Relaxed structures: In0.25Ga0.75Sb/In0.0625Al0.9375Sb on In0.125Al0.875Sb(001)

Each layer is strained to the substrate's lattice, and an alloy is one quasirandom cell.

A superlattice of the two layers (Al22Ga17In9Sb48), relaxed in r2SCAN:
96
Lattice="8.7823 0 0 0 8.7823 0 0 0 37.1436" pbc="T T T"
In 8.741 0.005 0.746
Ga 8.736 4.387 0.748
Ga 4.444 0.004 0.758
Ga 4.429 4.386 0.804
Sb 2.178 4.39 2.192
Sb 2.289 0.002 2.254
Sb 6.507 0.012 2.426
Sb 6.595 4.379 2.362
In 2.202 2.214 3.921
Ga 6.571 2.21 3.939
In 2.201 6.569 3.917
Ga 6.571 6.572 3.887
Sb 4.471 2.206 5.547
Sb 8.694 2.192 5.528
Sb 4.495 6.574 5.506
Sb 8.671 6.588 5.488
Ga 4.437 4.409 7.016
Ga 8.727 4.409 7.011
Ga 4.44 8.762 7.019
Ga 8.729 8.763 7.015
Sb 2.202 4.473 8.441
Sb 2.191 8.694 8.458
Sb 6.571 4.392 8.57
Sb 6.588 8.781 8.588
In 2.21 2.202 10.07
Ga 6.572 2.207 10.073
Ga 2.212 6.572 10.053
Ga 6.577 6.576 10.07
Sb 8.774 6.508 11.542
Sb 8.679 2.279 11.632
Sb 4.408 6.596 11.601
Sb 4.495 2.181 11.689
Ga 4.437 4.411 13.124
Ga 8.719 4.418 13.166
Ga 4.458 8.757 13.178
In 8.733 8.759 13.196
Sb 2.207 4.394 14.544
Sb 6.552 4.418 14.745
Sb 2.302 8.781 14.676
Sb 6.497 8.761 14.875
In 2.234 2.242 16.305
Ga 6.538 2.237 16.303
In 2.235 6.543 16.31
Ga 6.538 6.549 16.347
Sb 8.686 2.285 17.845
Sb 8.695 6.498 17.863
Sb 4.48 2.222 17.974
Sb 4.47 6.563 17.994
Al 4.429 0.006 19.473
In 8.749 0.005 19.453
Al 4.425 4.387 19.521
Al 8.744 4.387 19.466
Sb 2.274 0.005 21.038
Sb 2.181 4.388 20.983
Sb 6.509 0.003 21.116
Sb 6.599 4.39 21.062
Al 2.203 2.208 22.545
Al 2.203 6.576 22.537
Al 6.58 2.207 22.597
Al 6.58 6.576 22.593
Sb 0.013 2.194 24.087
Sb 4.378 2.205 24.099
Sb 0.014 6.589 24.083
Sb 4.378 6.578 24.096
Al 0.007 0 25.614
Al 4.385 0 25.615
Al 0.008 4.392 25.613
Al 4.385 4.392 25.615
Sb 2.194 0 27.148
Sb 6.59 0 27.138
Sb 2.205 4.392 27.136
Sb 6.579 4.392 27.126
Al 2.208 2.203 28.66
Al 6.577 2.203 28.66
Al 2.208 6.58 28.66
Al 6.577 6.58 28.66
Sb 0.004 6.509 30.15
Sb 4.389 2.183 30.205
Sb 0.004 2.274 30.151
Sb 4.389 6.6 30.204
Al 4.386 4.392 31.706
In 0.011 -0.001 31.774
Al 4.385 0 31.759
Al 0.011 4.392 31.753
Sb 6.565 4.392 33.235
Sb 2.224 4.393 33.272
Sb 6.498 -0.001 33.364
Sb 2.288 8.781 33.4
Al 6.554 2.236 34.808
Al 6.555 6.547 34.812
Al 2.236 2.235 34.858
Al 2.237 6.547 34.866
Sb 8.763 2.288 36.283
Sb 8.76 6.495 36.292
Sb 4.422 2.219 36.408
Sb 4.425 6.562 36.416
